Relaxed surfaces of CdBeO2 (Pna21)

Miller indices refer to the conventional cell with roughly a = 5.0 Å, b = 6.6 Å, c = 4.9 Å. A slab's termination, or an adsorbate's site, needn't be the most stable one. Unless it was free, the lattice is the bulk crystal's, which may come from another functional.

A (010) slab (8 Be, 8 Cd and 16 O atoms), relaxed in r2SCAN:
32
Lattice="5.0137 0 0 0 5.2245 0 0 0 26.1969" pbc="T T F"
O 4.696 4.577 7.25
Cd 2.561 4.59 7.494
O 1.542 2.748 7.847
Be 0.08 3.2 7.82
O 4.08 2.482 8.773
Cd 0.001 0.537 9.051
Be 2.47 2.245 9.074
O 2.184 0.612 9.344
O 2.157 3.233 10.419
Be 2.511 4.879 10.671
Cd 4.97 3.095 10.756
O 4.119 5.087 10.99
O 1.607 0.133 11.961
Be 5.012 0.32 12.283
Cd 2.469 2.119 12.298
O 4.668 1.938 12.611
O 4.668 4.55 13.586
Be 5.012 2.933 13.913
Cd 2.469 4.731 13.899
O 1.607 2.745 14.236
O 4.119 2.475 15.207
Cd 4.97 0.483 15.441
Be 2.511 2.267 15.526
O 2.157 0.621 15.778
O 2.184 3.224 16.853
Cd 0.001 3.15 17.146
Be 2.47 4.858 17.123
O 4.08 5.094 17.424
O 1.542 0.136 18.35
Be 0.08 0.588 18.377
Cd 2.561 1.978 18.703
O 4.696 1.964 18.947

A (110) slab (12 Be, 12 Cd and 24 O atoms), relaxed in r2SCAN with the first 16 atoms held:
48
Lattice="5.0137 0 0 0 8.2728 0 0 0 25.8566" pbc="T T F"
Cd 4.984 0.505 11.241
O 2.168 0.374 11.579
Be 2.513 7.013 11.641
O 4.123 6.886 11.986
O 1.616 2.93 12.207
Be 0.006 3.294 12.153
O 4.123 1.995 12.601
Be 2.513 1.631 12.655
O 1.616 6.311 12.822
O 4.675 4.551 13.229
Be 0.006 6.185 13.167
Cd 2.477 4.42 13.567
O 2.168 1.24 14.243
Cd 4.984 0.883 14.302
O 4.675 6.985 14.616
Cd 2.477 7.342 14.557
Cd 0.059 5.332 7.305
O 2.165 5.322 7.514
O 4.088 3.557 7.93
Be 2.598 3.898 7.914
O 1.53 7.834 8.194
Be 2.47 6.592 8.519
O 4.098 6.937 8.469
Be 0.076 8.141 8.454
O 1.612 3.02 8.753
Be 0.001 2.858 9.04
O 4.671 1.216 9.173
Cd 2.477 1.084 9.336
O 2.181 6.175 10.195
Cd 4.985 5.833 10.276
O 4.681 3.665 10.553
Cd 2.484 4.015 10.559
Cd 4.978 3.841 15.298
O 2.167 3.683 15.629
Be 2.534 2.044 15.674
O 4.144 1.944 16.013
O 1.608 6.25 16.288
Be 0.002 6.66 16.256
Be 2.505 4.94 16.729
O 4.11 5.339 16.667
O 1.665 1.326 16.903
Be 0.032 1.239 17.252
O 4.687 7.906 17.282
Cd 2.594 7.699 17.543
Cd 0.043 4.297 18.31
O 2.179 4.555 18.296
Cd 2.626 2.466 18.475
O 4.754 2.157 18.623
